Relaxed structures from a DFT study of interstitial H near the interface of amorphous Al2O3 on amorphous InGaZn4O7

They can include metastable forms and reference structures, such as a clean host or a free molecule. Learned potentials proposed many of the starting structures, and made any amorphous part.

A periodic cell (Al52Ga11HIn11O155Zn44, charge -1), relaxed in r2SCAN:
274
Lattice="11 0 0 0 11 0 0 0 25.5228" pbc="T T T"
O 5.828 4.074 0.183
O 8.569 7.719 0.16
Zn 5.019 8.72 0.338
Zn 0.848 1.418 0.421
Al 10.678 4.569 0.355
Ga 6.618 0.489 0.491
Zn 10.557 7.818 0.492
Zn 3.826 3.979 0.576
In 7.468 5.782 0.595
O 7.047 9.739 0.563
O 3.171 9.032 0.747
O 2.669 1.257 1.336
O 5.92 7.267 1.316
Zn 8.693 2.167 1.418
O 3.062 5.561 1.448
O 10.494 1.512 1.899
H 4.195 2.946 1.941
O 6.814 1.321 2.109
In 7.703 8.41 2.101
O 7.952 3.785 2.187
O 10.872 4.491 2.153
O 0.761 7.582 2.181
In 5.936 3.3 2.421
Zn 4.487 6.584 2.389
Zn 1.377 5.751 2.516
O 8.339 6.452 2.517
Zn 2.306 8.832 2.492
Zn 10.661 10.849 2.861
O 9.483 9.302 3.022
Ga 2.832 0.844 3.075
Zn 0.357 2.816 3.197
O 1.554 10.49 3.265
O 5 5.024 3.408
O 3.757 7.955 3.609
In 8.972 4.835 3.674
Zn 10.565 7.771 3.698
O 6.903 9.559 3.654
O 4.362 0.113 3.753
Zn 6.302 0.611 3.836
O 2.179 2.427 3.88
O 5.546 2.558 4.45
O 2.002 5.466 4.41
Zn 5.198 9.008 4.429
In 3.522 3.873 4.583
Ga 8.592 9.991 4.64
O 10.243 3.386 4.761
O 10.234 0.136 4.857
Zn 5.766 5.85 4.944
O 9.949 6.319 5.001
O 0.931 8.325 5.036
Zn 2.632 7.305 5.089
Zn 1.008 10.296 5.279
O 7.618 0.429 5.358
O 7.595 5.053 5.365
Zn 4.29 0.638 5.646
In 0.435 4.876 5.733
O 6.401 7.46 5.667
Zn 9.435 1.581 5.926
O 8.945 8.651 5.855
Ga 8.168 6.876 5.959
O 4.646 4.681 6.124
O 2.456 0.289 6.187
In 6.473 3.292 6.223
O 4.973 9.814 6.187
O 1.84 3.627 6.7
In 10.748 7.993 6.764
Zn 1.521 1.716 6.948
O 3.319 7.721 6.852
Zn 6.584 10.826 6.905
O 5.388 1.493 7.056
O 8.209 2.464 7.161
Zn 5.385 8.194 7.268
Zn 2.916 9.636 7.351
O 0.603 6.172 7.457
O 0.844 9.543 7.527
O 10.735 1.524 7.603
O 8.812 6.933 7.783
Zn 4.679 5.133 7.997
Zn 2.382 6.814 8.236
O 6.25 4.047 8.258
O 6.72 9.605 8.399
Zn 9.717 2.898 8.539
Ga 1.977 3.853 8.546
Zn 4.226 1.214 8.574
O 5.613 6.765 8.563
Zn 0.101 10.905 8.653
Zn 7 2.341 8.79
O 2.576 2.148 8.936
Zn 7.295 5.636 8.894
O 3.87 10.323 8.933
Zn 10.262 5.736 8.964
O 3.125 5.135 9.164
In 8.322 8.549 9.188
O 8.799 4.493 9.349
O 0.4 4.026 9.445
O 9.541 10.165 9.666
O 5.698 1.403 9.941
O 2.391 7.73 9.876
O 8.574 2.06 10.072
Zn 5.679 10.252 10.068
O 10.455 7.158 10.27
O 1.169 10.998 10.294
O 7.533 7.094 10.447
Zn 5.516 7.299 10.409
In 2.844 9.63 10.678
Ga 8.58 0.385 10.801
In 2.162 1.724 11.002
Ga 8.436 3.696 11.105
Ga 1.098 7.274 11.066
Zn 3.476 5.132 11.22
O 6.614 3.928 11.341
O 4.766 8.864 11.256
O 7.221 10.307 11.279
Ga 5.427 2.495 11.384
Zn 0.418 4.423 11.393
Zn 10.789 9.994 11.413
O 3.733 3.215 11.573
Zn 8.998 6.959 11.74
O 3.509 0.331 11.801
O 9.611 4.956 11.849
O 4.943 6.158 11.956
O 1.204 8.827 12.046
O 1.714 5.785 12.062
O 9.766 0.432 12.191
O 0.725 2.681 12.165
O 9.414 8.664 12.642
Zn 6.481 5.327 12.764
O 8.455 2.661 12.873
Zn 4.732 7.865 12.982
Zn 7.747 9.592 12.999
O 5.654 1.621 13.11
Ga 10.18 1.999 13.125
Al 4.133 0.547 13.404
O 8.009 6.252 13.605
Zn 0.021 8.591 13.689
Zn 9.67 5.3 13.805
O 3.014 7.546 13.883
Zn 4.297 3.288 13.999
Al 2.012 6.084 14.026
Ga 7.108 2.434 14.101
Zn 1.57 2.698 14.146
O 6.349 8.345 14.077
O 2.713 4.437 14.225
O 0.228 6.683 14.234
O 3.195 1.677 14.266
O 6.174 4.081 14.307
O 4.231 9.998 14.318
O 0.202 1.259 14.406
O 10.528 3.74 14.385
O 7.217 10.658 14.574
O 1.244 9.641 14.812
Al 2.861 8.941 14.939
Al 7.568 7.336 14.96
Al 5.794 9.784 15.229
Al 0.368 0.004 15.537
O 7.799 1.903 15.744
O 9.037 7.838 15.836
O 9.713 10.429 15.925
Al 8.132 0.196 15.954
Al 5.887 4.78 16.03
O 4.34 5.696 15.985
O 1.836 6.02 15.992
O 4.582 3.245 16.127
Al 10.759 3.778 16.104
Al 2.974 4.42 16.135
Al 0.203 6.723 16.063
O 6.81 6.382 16.204
O 1.492 3.25 16.251
O 5.331 0.179 16.526
O 10.105 5.429 16.57
O 3.181 8.452 16.589
O 6.373 8.915 16.663
O 7.388 4.159 16.943
O 0.911 0.52 17.045
Al 9.731 8.982 16.954
Al 4.825 1.791 17.096
O 0.336 8.219 17.053
O 9.845 2.862 17.223
Al 3.483 6.496 17.375
Al 1.614 1.984 17.526
Al 7.947 2.539 17.514
Al 8.527 5.387 17.503
O 7.738 0.034 17.699
Al 6.408 7.473 17.765
Al 1.924 8.695 17.845
O 3.282 1.532 17.94
O 3.076 4.716 17.918
Al 6.081 10.267 17.952
O 6.154 2.346 18.192
O 5.003 6.579 18.403
O 7.759 6.607 18.54
O 2.382 7.192 18.583
O 9.486 9.457 18.647
O 1.085 2.927 18.914
O 2.228 10.072 18.865
O 9.157 4.591 19.044
O 5.998 8.834 19.034
O 8.771 1.916 19.082
Al 10.186 3.091 19.079
Al 8.95 0.157 19.235
O 5.095 0.143 19.309
Al 3.329 0.381 19.309
Al 2.522 4.174 19.48
Al 5.725 3.079 19.727
O 6.447 4.678 20.022
O 1.135 5.273 20.047
Al 5.195 5.927 20.037
Al 10.018 8.531 20.041
O 3.925 3.052 20.095
Al 8.188 5.635 20.12
O 0.744 8.434 20.129
O 10.683 0.274 20.255
Al 2.015 6.951 20.293
O 9.343 7.015 20.408
Al 5.052 8.635 20.514
Al 1.197 10.166 20.472
O 7.764 10.806 20.541
O 3.582 5.545 20.59
Al 6.117 0.333 20.846
O 2.475 0.407 20.875
O 10.48 3.067 20.901
O 3.338 8.285 20.897
O 5.877 7.154 21.132
O 5.881 2.044 21.154
Al 0.586 4.331 21.41
Al 10.708 1.477 21.645
O 9.53 9.195 21.619
O 5.329 9.959 21.618
Al 4.22 2.594 21.864
O 2.233 3.771 22.022
O 8.399 5.561 21.977
O 1.829 6.643 22.082
Al 9.029 7.317 22.136
Al 8.401 10.464 22.226
O 0.927 10.058 22.398
O 9.209 1.122 22.496
Al 3.31 5.306 22.472
Al 2.252 0.339 22.744
Al 3.008 8.025 22.673
O 1.023 1.754 22.828
O 4.736 4.063 22.783
O 3.943 1.13 22.86
O 10.788 4.798 22.941
O 7.644 8.004 22.933
O 6.824 0.306 22.997
Al 6 7.245 23.022
O 4.24 6.791 23.11
O 10.422 7.48 23.237
O 7.572 3.378 23.337
Al 8.952 4.597 23.32
Al 5.067 10.492 23.349
Al 10.601 9.295 23.412
O 3.355 9.684 23.385
Al 7.891 1.657 23.536
Al 0.775 6.339 23.592
Al 1.683 3.315 23.799
Al 6.079 4.258 23.93
O 8.974 9.951 23.898
O 2.253 5.115 24.019
O 6.617 5.91 24.062
O 5.79 8.849 24.085
O 1.983 7.78 24.186
Al 7.719 8.872 24.556
O 2.039 0.276 24.663
O 3.14 2.807 24.757
Al 2.1 9.457 24.887
O 4.997 0.348 25.123
O 9.073 4.718 25.113
O 0.301 9.402 25.115
O 0.484 3.175 25.167
Al 3.446 1.177 25.274
O 7.98 1.482 25.267
O 0.374 6.11 25.405
Zn 2.513 6.493 25.467

A periodic cell (Al52Ga11HIn11O155Zn44, charge -1), relaxed in r2SCAN:
274
Lattice="11 0 0 0 11 0 0 0 25.5228" pbc="T T T"
Al 3.604 1.363 0.012
Zn 3.5 4.386 0.002
O 5.394 3.787 0.074
Zn 0.59 1.359 0.193
O 8.55 7.741 0.195
Al 10.655 4.571 0.335
Zn 2.213 6.987 0.404
Zn 5.084 8.675 0.402
Ga 6.636 0.507 0.503
Zn 10.513 7.878 0.46
In 7.514 5.836 0.603
O 7.008 9.734 0.589
O 3.193 8.85 0.784
O 2.978 5.59 1.419
O 5.998 7.229 1.435
O 3.867 1.889 1.678
Zn 8.567 2.259 1.661
O 10.545 1.507 1.807
O 7.521 4.191 1.922
O 6.726 1.389 2.097
O 10.839 4.447 2.126
O 0.88 7.579 2.081
In 5.61 3.232 2.221
In 7.758 8.425 2.154
Zn 4.447 6.517 2.369
Zn 1.345 5.657 2.587
Zn 2.35 8.883 2.641
O 8.784 6.614 2.676
Zn 10.736 10.872 2.783
O 9.552 9.36 2.971
Ga 3.045 0.962 3.063
O 1.695 10.664 3.056
Zn 0.299 2.736 3.208
H 8.765 2.626 3.306
O 4.821 4.888 3.333
Zn 10.451 7.616 3.512
In 8.889 4.661 3.567
O 3.812 7.918 3.61
O 6.969 9.597 3.656
Zn 6.33 0.651 3.849
O 2.161 2.424 3.848
O 4.418 10.988 3.805
O 5.425 2.521 4.401
O 1.969 5.481 4.449
Zn 5.261 8.997 4.415
Ga 8.676 10.032 4.617
In 3.432 3.841 4.705
O 10.311 0.174 4.797
O 10.332 3.397 4.828
Zn 5.765 5.76 4.8
O 0.956 8.388 4.807
O 9.973 6.342 5.124
Zn 2.631 7.303 5.066
O 7.58 4.993 5.238
Zn 1.067 10.341 5.177
O 7.678 0.461 5.342
O 6.402 7.384 5.547
Zn 4.341 0.586 5.671
Zn 9.478 1.653 5.848
In 0.422 4.875 5.792
Ga 8.183 6.851 5.879
O 8.923 8.688 5.863
O 4.682 4.698 6.098
O 2.485 0.278 6.164
In 6.475 3.26 6.155
O 5.064 9.777 6.199
In 10.795 7.977 6.558
O 1.924 3.617 6.675
O 3.305 7.728 6.821
Zn 6.671 10.805 6.887
O 5.441 1.477 7.05
Zn 1.545 1.699 6.958
O 8.23 2.481 7.12
Zn 5.395 8.142 7.195
O 0.84 9.506 7.446
Zn 2.9 9.626 7.354
O 0.629 6.213 7.461
O 10.755 1.512 7.581
O 8.735 6.861 7.736
Zn 4.718 5.138 7.972
O 6.285 4.05 8.206
Zn 2.397 6.823 8.23
O 6.785 9.643 8.419
Zn 9.725 2.883 8.505
Ga 2.032 3.848 8.533
O 5.625 6.782 8.529
Zn 4.259 1.193 8.558
Zn 0.095 10.858 8.595
Zn 7.01 2.336 8.745
Zn 7.339 5.636 8.813
O 2.609 2.135 8.915
Zn 10.278 5.744 8.924
O 3.886 10.309 8.912
O 3.168 5.139 9.147
In 8.373 8.509 9.094
O 8.834 4.481 9.33
O 0.443 4.031 9.408
O 9.551 10.14 9.657
O 5.711 1.407 9.923
O 2.415 7.724 9.876
O 8.582 2.049 10.045
Zn 5.724 10.241 10.052
O 1.191 10.978 10.235
O 10.466 7.153 10.25
O 7.557 7.102 10.408
Zn 5.554 7.302 10.382
In 2.872 9.626 10.664
Ga 8.588 0.374 10.78
In 2.162 1.71 10.972
Ga 1.107 7.272 11.05
Ga 8.447 3.689 11.071
Zn 3.494 5.13 11.203
O 4.792 8.862 11.242
O 6.63 3.914 11.337
O 7.198 10.383 11.335
Ga 5.438 2.486 11.37
Zn 0.424 4.418 11.355
Zn 10.809 9.985 11.362
O 3.741 3.209 11.564
Zn 9.002 6.965 11.709
O 3.496 0.327 11.807
O 9.619 4.948 11.827
O 4.963 6.157 11.932
O 1.72 5.779 12.048
O 1.208 8.825 12.032
O 0.738 2.678 12.149
O 9.803 0.426 12.151
O 9.407 8.656 12.641
Zn 6.494 5.318 12.747
O 8.47 2.649 12.868
Zn 4.742 7.856 12.961
Zn 7.75 9.59 12.998
O 5.65 1.63 13.115
Ga 10.193 1.982 13.096
Al 4.13 0.55 13.405
O 8.013 6.242 13.6
Zn 0.023 8.603 13.667
Zn 9.677 5.294 13.772
O 3.018 7.544 13.864
Zn 4.302 3.288 13.981
Al 2.008 6.085 14.002
Ga 7.119 2.435 14.091
Zn 1.571 2.704 14.131
O 6.343 8.328 14.089
O 2.725 4.445 14.219
O 0.227 6.69 14.218
O 3.196 1.68 14.277
O 6.185 4.083 14.308
O 4.231 9.998 14.316
O 0.197 1.262 14.404
O 10.548 3.753 14.378
O 7.218 10.635 14.593
O 1.243 9.64 14.819
Al 2.862 8.935 14.921
Al 7.574 7.321 14.954
Al 5.789 9.765 15.231
Al 0.368 0.01 15.539
O 7.795 1.895 15.748
O 9.031 7.843 15.839
Al 8.128 0.188 15.963
Al 5.892 4.781 16.027
O 4.349 5.707 15.994
O 1.829 6.025 15.98
Al 0.194 6.724 16.042
O 9.716 10.434 15.95
O 4.586 3.257 16.125
Al 10.76 3.79 16.096
Al 2.973 4.438 16.124
O 1.494 3.266 16.244
O 6.828 6.377 16.219
O 5.324 0.17 16.531
O 10.102 5.435 16.577
O 3.184 8.438 16.572
O 6.334 8.9 16.686
O 0.905 0.543 17.046
O 7.388 4.16 16.958
Al 9.727 8.976 16.963
Al 4.828 1.793 17.073
O 0.329 8.207 17.052
O 9.846 2.876 17.222
Al 3.496 6.498 17.387
Al 1.613 2.008 17.514
Al 7.953 2.543 17.503
Al 8.529 5.389 17.512
O 7.727 0.006 17.709
Al 6.411 7.465 17.783
Al 1.921 8.672 17.809
O 3.281 1.537 17.918
O 3.064 4.731 17.915
Al 6.065 10.247 17.956
O 6.156 2.334 18.18
O 5.01 6.572 18.422
O 7.772 6.611 18.56
O 2.408 7.212 18.606
O 9.472 9.433 18.666
O 2.197 10.048 18.83
O 1.083 2.943 18.911
O 8.775 1.903 19.067
Al 10.184 3.08 19.079
O 9.154 4.582 19.068
O 5.995 8.83 19.073
Al 8.93 0.143 19.233
Al 3.312 0.352 19.241
O 5.071 0.126 19.308
Al 2.502 4.194 19.476
Al 5.727 3.095 19.696
O 6.439 4.69 20.027
O 1.114 5.31 20.035
O 3.929 3.094 20.076
Al 8.171 5.623 20.139
Al 5.182 5.936 20.063
O 0.714 8.416 20.145
Al 9.986 8.507 20.069
O 10.66 0.257 20.26
Al 2.009 6.972 20.314
Al 1.17 10.148 20.425
O 9.329 6.989 20.465
O 3.555 5.577 20.603
Al 5.05 8.646 20.566
O 7.754 10.831 20.563
Al 6.094 0.345 20.828
O 2.444 0.416 20.79
O 10.501 3.036 20.916
O 3.316 8.342 20.958
O 5.894 2.061 21.121
O 5.86 7.154 21.177
Al 0.543 4.375 21.387
O 9.489 9.188 21.645
Al 10.723 1.442 21.659
O 5.33 9.986 21.661
Al 4.243 2.615 21.82
O 2.16 3.766 21.991
O 8.348 5.532 22.009
O 1.823 6.65 22.116
Al 9.015 7.283 22.193
Al 8.396 10.503 22.245
O 0.941 10.06 22.364
Al 3.268 5.328 22.476
Al 2.341 0.314 22.592
O 9.238 1.134 22.554
Al 2.97 8.065 22.736
O 3.962 1.138 22.757
O 4.695 4.077 22.757
O 1.055 1.621 22.893
O 10.773 4.814 22.928
O 7.628 7.901 23.04
O 6.853 0.326 23.057
O 4.201 6.816 23.126
Al 5.96 7.205 23.087
Al 8.943 4.566 23.326
O 10.432 7.484 23.262
O 7.542 3.355 23.405
Al 10.609 9.296 23.387
Al 5.075 10.562 23.391
O 3.264 9.827 23.463
Al 7.933 1.651 23.64
Al 1.601 3.267 23.729
Al 0.819 6.351 23.652
O 8.96 9.935 23.905
Al 5.999 4.176 23.973
O 2.256 5.081 24.043
O 5.747 8.857 24.1
O 6.481 5.846 24.196
O 1.95 7.845 24.221
Al 7.69 8.885 24.574
O 2.964 2.722 24.708
Al 2.118 9.553 24.998
O 5.032 0.405 25.083
O 0.356 3.169 25.056
O 9.071 4.776 25.085
O 0.295 9.497 25.091
O 2.175 0.312 25.415
O 8.058 1.503 25.375
O 0.341 6.133 25.418

A periodic cell (Al52Ga11HIn11O155Zn44, charge +1), relaxed in r2SCAN:
274
Lattice="11 0 0 0 11 0 0 0 25.5228" pbc="T T T"
Al 3.608 1.402 0.056
In 7.084 5.832 0.142
O 8.425 7.649 0.104
Zn 0.538 1.374 0.166
Al 10.632 4.607 0.38
Zn 2.212 7.006 0.389
Zn 5.043 8.756 0.416
Ga 6.603 0.514 0.483
Zn 10.447 7.876 0.458
O 5.68 4.32 0.615
O 7.011 9.75 0.586
O 3.172 8.903 0.781
O 5.946 7.239 1.348
H 8.243 4.148 1.408
O 3.001 5.626 1.398
Zn 8.686 1.9 1.547
O 3.995 1.865 1.711
O 10.526 1.499 1.849
O 6.863 1.316 2.116
O 0.899 7.597 2.058
In 7.741 8.341 2.103
O 8.04 3.705 2.248
O 10.88 4.472 2.151
In 5.694 3.201 2.388
Zn 4.472 6.471 2.386
Zn 1.399 5.693 2.59
O 8.882 6.687 2.744
Zn 2.387 8.877 2.657
Zn 10.831 10.826 2.821
O 9.536 9.403 2.868
O 1.749 10.671 3.021
Ga 3.095 0.952 3.077
Zn 0.383 2.776 3.189
O 4.842 4.898 3.44
Zn 10.49 7.71 3.519
O 3.824 7.89 3.624
O 6.963 9.508 3.628
In 9.081 4.87 3.743
O 2.213 2.434 3.823
O 4.446 10.984 3.844
Zn 6.347 0.571 3.864
O 5.602 2.489 4.397
O 1.95 5.458 4.473
Zn 5.29 8.925 4.469
Ga 8.672 9.975 4.551
O 10.278 3.34 4.742
O 10.319 0.132 4.786
In 3.411 3.861 4.755
O 0.927 8.354 4.824
Zn 5.734 5.761 4.919
Zn 2.62 7.297 5.08
O 10.014 6.24 5.208
O 7.709 0.388 5.335
O 7.587 5.019 5.272
Zn 1.01 10.287 5.328
O 6.379 7.381 5.632
Zn 4.346 0.523 5.718
O 8.976 8.6 5.737
In 0.433 4.787 5.837
Zn 9.486 1.535 5.912
Ga 8.158 6.858 5.944
O 2.492 0.238 6.192
In 6.518 3.238 6.193
O 4.689 4.609 6.166
O 5.091 9.751 6.223
In 10.783 7.893 6.615
O 1.925 3.567 6.689
O 3.3 7.717 6.831
Zn 6.699 10.778 6.906
O 5.462 1.451 7.048
Zn 1.597 1.639 7.063
O 8.26 2.434 7.135
Zn 5.411 8.157 7.288
O 0.804 9.504 7.401
Zn 2.902 9.591 7.395
O 0.661 6.149 7.5
O 10.772 1.481 7.589
O 8.792 6.919 7.761
Zn 4.749 5.082 8.041
O 6.335 4.029 8.23
Zn 2.432 6.79 8.249
O 6.804 9.597 8.43
Zn 9.757 2.86 8.535
Zn 4.294 1.172 8.575
Ga 2.043 3.836 8.556
O 5.63 6.747 8.566
Zn 0.098 10.826 8.621
Zn 7.044 2.314 8.777
O 2.638 2.121 8.92
Zn 7.357 5.631 8.873
O 3.903 10.29 8.927
Zn 10.302 5.723 8.968
O 3.177 5.12 9.175
In 8.397 8.508 9.197
O 8.856 4.469 9.332
O 0.455 3.983 9.432
O 9.573 10.148 9.692
O 5.734 1.386 9.939
O 2.392 7.743 9.864
O 8.607 2.04 10.063
Zn 5.738 10.218 10.069
O 1.212 10.975 10.238
O 10.45 7.164 10.26
O 7.558 7.063 10.444
Zn 5.555 7.28 10.416
In 2.889 9.616 10.693
Ga 8.603 0.374 10.817
In 2.172 1.705 10.991
Ga 8.457 3.68 11.088
Ga 1.098 7.281 11.05
Zn 3.49 5.121 11.239
O 6.636 3.916 11.328
O 4.803 8.848 11.264
O 7.232 10.332 11.324
Ga 5.452 2.479 11.377
Zn 0.44 4.401 11.382
Zn 10.841 10.018 11.403
O 3.753 3.199 11.586
O 3.501 0.321 11.826
O 9.633 4.938 11.834
Zn 9.008 6.947 11.75
O 1.716 5.786 12.044
O 4.96 6.143 11.961
O 1.214 8.825 12.046
O 9.806 0.425 12.194
O 0.753 2.667 12.177
O 9.404 8.639 12.672
Zn 6.501 5.308 12.754
O 8.458 2.633 12.86
Zn 4.751 7.842 12.989
Zn 7.761 9.591 13.019
O 5.659 1.62 13.114
Ga 10.191 1.996 13.135
Al 4.146 0.542 13.421
O 8.018 6.225 13.616
Zn 0.027 8.586 13.677
Zn 9.681 5.275 13.78
O 3.014 7.541 13.864
Zn 4.296 3.296 13.952
Al 1.998 6.089 14
Ga 7.115 2.432 14.092
Zn 1.585 2.668 14.147
O 6.349 8.305 14.128
O 2.706 4.441 14.212
O 0.215 6.663 14.216
O 3.224 1.674 14.308
O 6.183 4.079 14.313
O 4.241 9.986 14.332
O 0.21 1.241 14.419
O 10.492 3.704 14.388
O 7.209 10.64 14.595
O 1.239 9.616 14.84
Al 2.866 8.927 14.925
Al 7.605 7.311 14.965
Al 5.8 9.75 15.244
Al 0.358 10.986 15.547
O 7.773 1.901 15.755
O 9.083 7.8 15.853
Al 8.12 0.197 15.964
Al 5.876 4.763 16.031
O 4.361 5.725 15.959
O 1.825 6.046 15.981
Al 0.16 6.72 16.044
O 9.697 10.421 15.955
O 4.571 3.272 16.124
Al 10.719 3.756 16.105
Al 2.961 4.442 16.093
O 1.468 3.262 16.237
O 6.91 6.35 16.269
O 5.31 0.168 16.553
O 10.075 5.409 16.577
O 3.2 8.426 16.579
O 6.418 8.918 16.699
O 7.342 4.133 17.006
Al 9.733 8.972 16.97
O 0.886 0.51 17.063
Al 4.799 1.801 17.058
O 0.332 8.201 17.078
O 9.822 2.831 17.244
Al 3.473 6.517 17.335
Al 1.584 1.989 17.492
Al 7.925 2.51 17.533
Al 8.456 5.419 17.457
O 7.715 0.082 17.725
Al 6.396 7.481 17.793
Al 1.927 8.679 17.814
O 3.258 1.548 17.912
O 3.047 4.752 17.872
Al 6.059 10.283 17.973
O 6.101 2.358 18.211
O 5.03 6.497 18.38
O 7.733 6.605 18.622
O 2.428 7.219 18.609
O 9.415 9.423 18.667
O 2.22 10.056 18.838
O 1.057 2.945 18.887
O 5.88 8.833 19.032
O 8.74 1.929 19.134
Al 10.163 3.079 19.09
O 9.138 4.588 19.054
Al 8.907 0.16 19.248
Al 3.301 0.385 19.25
O 5.058 0.149 19.356
Al 2.433 4.188 19.377
Al 5.625 3.09 19.711
O 3.844 3.138 20.036
O 1.115 5.28 20.056
Al 8.262 5.675 20.108
Al 5.121 6.002 20.051
O 0.702 8.427 20.115
Al 9.985 8.52 20.057
O 10.649 0.251 20.253
Al 1.999 6.976 20.309
O 6.372 4.692 20.372
Al 1.174 10.15 20.409
O 9.384 6.98 20.527
Al 4.928 8.74 20.52
O 3.51 5.673 20.609
O 7.709 10.814 20.556
O 2.401 0.463 20.794
Al 6.073 0.387 20.907
O 10.529 3.034 20.944
O 3.213 8.43 20.956
O 5.771 7.247 21.132
O 5.807 2.113 21.152
Al 0.609 4.334 21.42
O 9.481 9.191 21.636
Al 10.729 1.425 21.674
O 5.247 10.01 21.678
Al 4.065 2.703 21.819
O 8.257 5.519 22.021
O 2.231 3.736 22.068
O 1.766 6.69 22.119
Al 8.987 7.389 22.208
Al 8.367 10.481 22.226
O 0.913 10.075 22.371
O 9.233 1.088 22.531
Al 6.501 4.579 22.456
Al 3.29 5.428 22.483
Al 2.303 0.351 22.6
O 4.744 4.195 22.551
Al 2.855 8.164 22.727
O 3.898 1.202 22.774
O 10.799 4.86 22.924
O 6.798 0.366 22.961
O 1.041 1.65 22.966
Al 5.847 7.413 22.985
O 7.556 8.03 22.951
O 7.71 3.377 23.086
O 4.12 6.97 23.118
Al 9.073 4.552 23.331
O 10.373 7.517 23.311
Al 10.589 9.339 23.424
Al 5.003 10.625 23.386
Al 7.886 1.684 23.519
O 3.204 9.892 23.493
O 6.385 5.849 23.724
Al 0.804 6.402 23.661
Al 1.705 3.33 23.838
O 8.925 9.954 23.908
O 2.304 5.149 24.064
O 5.713 8.933 24.109
O 1.866 7.912 24.235
Al 7.642 8.922 24.56
O 3.132 2.853 24.787
Al 2.075 9.616 25.04
O 5.01 0.434 25.077
O 0.388 3.221 25.096
O 8.972 4.718 25.137
O 0.244 9.569 25.136
O 7.95 1.556 25.255
O 0.282 6.151 25.404
O 2.158 0.393 25.451
Zn 3.812 4.513 25.502
